Relaxed structures from a DFT study of interstitial H in amorphous Ga-Zn oxide (Ga:Zn = 1:2)

They can include metastable forms and reference structures, such as a clean host or a free molecule. Learned potentials proposed many of the starting structures, and made any amorphous part.

A periodic cell (Ga24HO84Zn48, charge -1), relaxed in HSE06:
157
Lattice="12.6149 0 0 0 12.6149 0 0 0 12.6149" pbc="T T T"
Zn 6.315 1.236 0.22
Ga 1.18 6.999 0.177
Zn 4.049 5.772 0.252
O 4.54 12.552 0.657
O 1.402 0.23 0.87
O 11.104 0.506 0.904
Zn 6.623 4.04 0.919
O 8.255 0.691 1.004
O 0.99 3.442 0.952
Zn 11.968 2.276 1.073
O 8.599 4.393 1.05
Zn 10.552 6.741 1.073
O 12.338 7.523 1.116
O 9.154 8.078 1.139
O 4.142 9.305 1.117
H 12.506 10.252 1.264
O 5.528 5.476 1.358
O 2.484 6.563 1.377
Ga 8.107 11.467 1.526
Zn 12.429 11.948 1.554
Ga 3.018 0.263 1.661
Zn 4.954 10.844 1.714
O 6.315 2.303 2.112
Zn 3.215 8.268 2.338
Ga 12.564 8.909 2.272
O 3.224 1.912 2.526
O 6.562 11.313 2.524
Ga 1.619 2.899 2.579
O 9.34 10.65 2.593
Zn 8.762 5.08 2.835
Ga 9.411 8.768 2.798
Zn 8.083 1.89 2.915
O 12.573 2.202 2.905
O 10.239 6.285 3.037
O 3.063 11.6 2.982
Zn 5.202 5.631 3.196
Zn 2.035 6.038 3.248
O 1.543 9.012 3.192
Ga 4.922 2.232 3.301
O 11.174 8.978 3.44
O 12.458 11.884 3.561
O 3.796 6.94 3.673
O 1.866 4.212 3.814
Zn 10.795 10.932 3.836
O 7.13 5.737 3.858
Zn 1.473 10.842 3.926
O 8.862 3.456 4.044
O 4.803 3.886 4.083
O 8.506 0.553 4.175
O 0.467 6.652 4.225
Zn 6.948 12.077 4.233
Zn 12.292 1.03 4.347
O 8.459 8.503 4.392
O 5.282 0.75 4.467
Ga 11.332 6.237 4.512
Zn 3.901 11.973 4.676
Ga 7.268 7.229 4.895
O 11.546 4.371 4.989
Ga 0.722 3.96 5.223
Zn 3.889 8.046 5.244
Zn 1 8.172 5.22
Ga 10.185 3.174 5.334
Zn 7.654 4.413 5.443
O 3.902 10.079 5.358
O 0.832 2.124 5.538
O 10.884 1.495 5.685
O 5.803 7.988 5.694
Zn 9.391 0.169 5.824
O 0.755 10.028 5.755
O 10.371 10.985 5.768
Ga 4.739 3.873 5.911
Zn 8.782 9.75 5.921
O 7.268 11.025 5.851
O 10.901 7.024 6.107
Zn 5.697 9.918 6.1
O 2.642 12.431 6.095
O 6.423 3.105 6.238
Zn 5.332 1.276 6.368
O 3.746 2.446 6.402
O 2.437 7.527 6.425
O 7.581 6.184 6.469
Ga 2.212 1.505 6.579
O 1.32 4.75 6.748
O 4.421 5.462 6.703
Zn 2.464 10.586 6.74
O 9.224 3.717 6.842
Ga 11.913 10.588 6.798
Ga 2.677 5.908 7.203
Zn 9.226 6.912 7.153
Zn 5.829 6.671 7.331
Zn 12.06 1.39 7.388
Zn 7.856 2.416 7.436
O 8.515 0.529 7.551
O 8.698 8.789 7.662
O 12.611 12.093 7.668
Zn 7.099 11.664 7.85
O 5.648 0.353 7.941
Zn 11.713 7.304 7.86
O 11.415 9.316 8.034
O 5.781 10.157 8.011
O 1.328 1.997 8.144
O 2.753 9.761 8.406
Zn 1.075 3.975 8.555
Zn 10.117 4.176 8.636
O 10.692 1.976 8.705
O 10.127 6.207 8.716
O 5.383 7.763 8.852
O 2.627 5.335 9.004
Zn 7.144 8.888 8.987
Ga 4.443 9.405 8.956
Ga 9.741 9.793 8.997
O 10.388 11.56 9.02
Ga 9.547 0.601 9.114
O 7.206 2.38 9.219
O 11.973 4.162 9.427
O 0.209 7.16 9.428
O 8.006 10.637 9.405
Ga 5.7 1.347 9.473
O 4.247 2.424 9.541
Ga 12.14 11.828 9.484
Zn 2.547 1.625 9.652
O 5.961 5.037 9.868
Zn 4.168 4.311 10.042
Zn 2.212 10.633 10.048
Zn 2.153 6.782 10.25
Zn 12.234 8.795 10.275
Zn 11.85 2.434 10.366
Ga 7.132 3.756 10.41
O 8.865 4.384 10.428
Zn 9.314 6.818 10.357
O 0.361 10.515 10.387
Zn 11.964 5.749 10.509
O 10.191 8.788 10.539
Zn 5.885 6.832 10.588
O 2.635 12.505 10.559
O 12.099 0.542 10.702
O 7.625 7.755 10.691
O 4.152 10.094 10.688
O 8.977 0.57 10.859
O 1.261 2.549 10.899
O 6.006 0.234 10.953
Zn 7.64 11.705 10.972
O 4.109 6.984 11.323
Zn 4.331 11.961 11.38
O 0.988 5.564 11.633
O 1.7 8.26 11.56
Zn 1.134 0.582 11.656
O 3.534 4.184 11.889
O 10.514 5.906 11.898
O 6.671 2.948 11.977
Ga 1.777 3.9 12.005
Zn 3.635 8.733 12.002
Zn 8.648 8.906 12.047
Ga 9.581 4.295 12.133
O 10.613 2.741 12.201
Ga 9.741 1.008 12.445
O 7.929 10.629 12.525
